Relaxed surfaces of Ca6Nb10C15 (Im-3m)

Miller indices refer to the conventional cell with roughly a = 9.3 Å. A slab's termination, or an adsorbate's site, needn't be the most stable one. Unless it was free, the lattice is the bulk crystal's, which may come from another functional.

A (100) slab (45 C, 18 Ca and 30 Nb atoms), relaxed in r2SCAN with the first 47 atoms held:
93
Lattice="9.238 0 0 0 9.238 0 0 0 28.877" pbc="T T F"
C 4.619 2.21 12.129
C 2.21 4.619 12.129
C 7.028 4.619 12.129
C 4.619 7.028 12.129
Ca 0 0 12.206
Nb 4.619 0 12.228
Nb 2.31 2.31 12.228
Nb 6.929 2.31 12.228
Nb 0 4.619 12.228
Nb 2.31 6.929 12.228
Nb 6.929 6.929 12.228
C 2.409 0 12.328
C 6.829 0 12.328
C 0 2.409 12.328
Ca 4.619 4.619 12.251
C 0 6.829 12.328
C 0 0 14.538
Nb 2.31 0 14.538
C 4.619 0 14.538
Nb 6.929 0 14.538
C 2.21 2.21 14.538
C 7.028 2.21 14.538
Nb 0 2.31 14.538
Ca 4.619 2.332 14.538
C 0 4.619 14.538
Ca 2.332 4.619 14.538
Ca 6.906 4.619 14.538
Nb 0 6.929 14.538
Ca 4.619 6.906 14.538
C 2.21 7.028 14.538
C 7.028 7.028 14.538
C 2.409 0 16.748
C 6.829 0 16.748
C 0 2.409 16.748
C 0 6.829 16.748
Nb 4.619 0 16.847
Nb 2.31 2.31 16.847
Nb 6.929 2.31 16.847
Nb 0 4.619 16.847
Ca 4.619 4.619 16.825
Nb 2.31 6.929 16.847
Nb 6.929 6.929 16.847
Ca 0 0 16.87
C 4.619 2.21 16.947
C 2.21 4.619 16.947
C 7.028 4.619 16.947
C 4.619 7.028 16.947
Ca 9.142 9.142 6.762
Ca 4.667 4.667 7.174
C 6.787 0.049 7.53
C 0.049 6.787 7.53
C 4.583 2.207 7.668
C 2.207 4.583 7.668
C 7.074 4.567 7.661
C 4.567 7.074 7.661
Nb 6.685 2.315 7.821
Nb 2.515 2.515 7.843
Nb 2.315 6.685 7.821
Nb 6.88 6.88 7.831
Nb 9.191 4.766 7.892
Nb 4.766 9.191 7.892
Ca 9.234 2.31 9.829
Ca 2.31 9.234 9.829
C 2.425 2.425 9.861
C 6.813 2.407 9.858
C 4.627 4.627 9.904
Nb 6.82 4.62 9.943
C 9.235 4.656 9.922
C 2.407 6.813 9.858
Nb 4.62 6.82 9.943
C 6.838 6.838 9.857
C 4.656 9.235 9.922
Ca 7.026 0.005 9.953
Nb 4.626 2.364 10.005
Nb 2.364 4.626 10.005
Ca 0.005 7.026 9.953
C 2.459 2.459 19
Nb 4.619 2.506 19.023
C 6.778 2.459 19.002
Nb 2.506 4.619 19.023
Nb 6.732 4.619 19.023
Nb 4.619 6.732 19.023
C 2.459 6.778 19.002
C 6.778 6.778 19.002
C 4.618 4.618 19.312
Ca 2.331 0 19.38
Ca 6.907 0 19.38
Ca 0 2.331 19.38
Ca 0 6.907 19.38
C 4.619 0.633 19.967
C 0.633 4.619 19.967
C 8.605 4.619 19.966
C 4.619 8.605 19.966

A (100) slab (45 C, 18 Ca and 30 Nb atoms), relaxed in r2SCAN with the first 31 atoms held:
93
Lattice="9.238 0 0 0 9.238 0 0 0 26.6669" pbc="T T F"
C 4.619 2.21 12.129
C 2.21 4.619 12.129
C 7.028 4.619 12.129
C 4.619 7.028 12.129
Ca 0 0 12.206
Nb 4.619 0 12.228
Nb 2.31 2.31 12.228
Nb 6.929 2.31 12.228
Nb 0 4.619 12.228
Nb 2.31 6.929 12.228
Nb 6.929 6.929 12.228
C 2.409 0 12.328
C 6.829 0 12.328
C 0 2.409 12.328
Ca 4.619 4.619 12.251
C 0 6.829 12.328
C 0 0 14.538
Nb 2.31 0 14.538
C 4.619 0 14.538
Nb 6.929 0 14.538
C 2.21 2.21 14.538
C 7.028 2.21 14.538
Nb 0 2.31 14.538
Ca 4.619 2.332 14.538
C 0 4.619 14.538
Ca 2.332 4.619 14.538
Ca 6.906 4.619 14.538
Nb 0 6.929 14.538
Ca 4.619 6.906 14.538
C 2.21 7.028 14.538
C 7.028 7.028 14.538
Ca 0 0 6.789
Ca 4.619 4.619 7.257
C 2.427 0 7.506
C 6.811 0 7.506
C 0 2.427 7.506
C 0 6.811 7.506
C 4.619 2.21 7.695
C 2.21 4.619 7.695
C 7.028 4.619 7.695
C 4.619 7.028 7.695
Nb 4.619 0 7.848
Nb 2.329 2.329 7.8
Nb 6.909 2.329 7.8
Nb 0 4.619 7.848
Nb 2.329 6.909 7.8
Nb 6.909 6.909 7.8
Ca 2.268 0 9.932
C 4.619 0 9.907
Ca 6.97 0 9.932
Ca 0 2.268 9.932
C 2.399 2.399 9.856
Nb 4.619 2.369 9.931
C 6.839 2.399 9.856
C 0 4.619 9.907
Nb 2.369 4.619 9.931
C 4.619 4.619 9.894
Nb 6.869 4.619 9.931
C 2.399 6.839 9.856
C 6.839 6.839 9.856
Nb 4.619 6.869 9.931
Ca 0 6.97 9.932
Ca 4.619 4.619 16.687
C 2.369 0 16.797
C 6.869 0 16.797
Nb 2.232 2.232 16.83
Nb 7.006 2.232 16.83
C 0 2.369 16.797
C 0 6.869 16.797
Nb 2.232 7.006 16.83
Nb 7.006 7.006 16.83
Ca 0 0 16.947
Nb 4.619 0 16.856
C 4.619 2.202 16.939
Nb 0 4.619 16.856
C 2.202 4.619 16.939
C 7.036 4.619 16.939
C 4.619 7.036 16.939
Nb 4.619 2.369 18.927
Nb 2.369 4.619 18.927
Nb 6.869 4.619 18.927
Nb 4.619 6.869 18.927
C 4.619 0 19
C 2.457 2.457 19.03
C 6.781 2.457 19.03
C 0 4.619 19
C 2.457 6.781 19.03
C 6.781 6.781 19.03
C 4.619 4.619 19.11
Ca 2.386 0 19.427
Ca 6.852 0 19.427
Ca 0 2.386 19.427
Ca 0 6.852 19.427
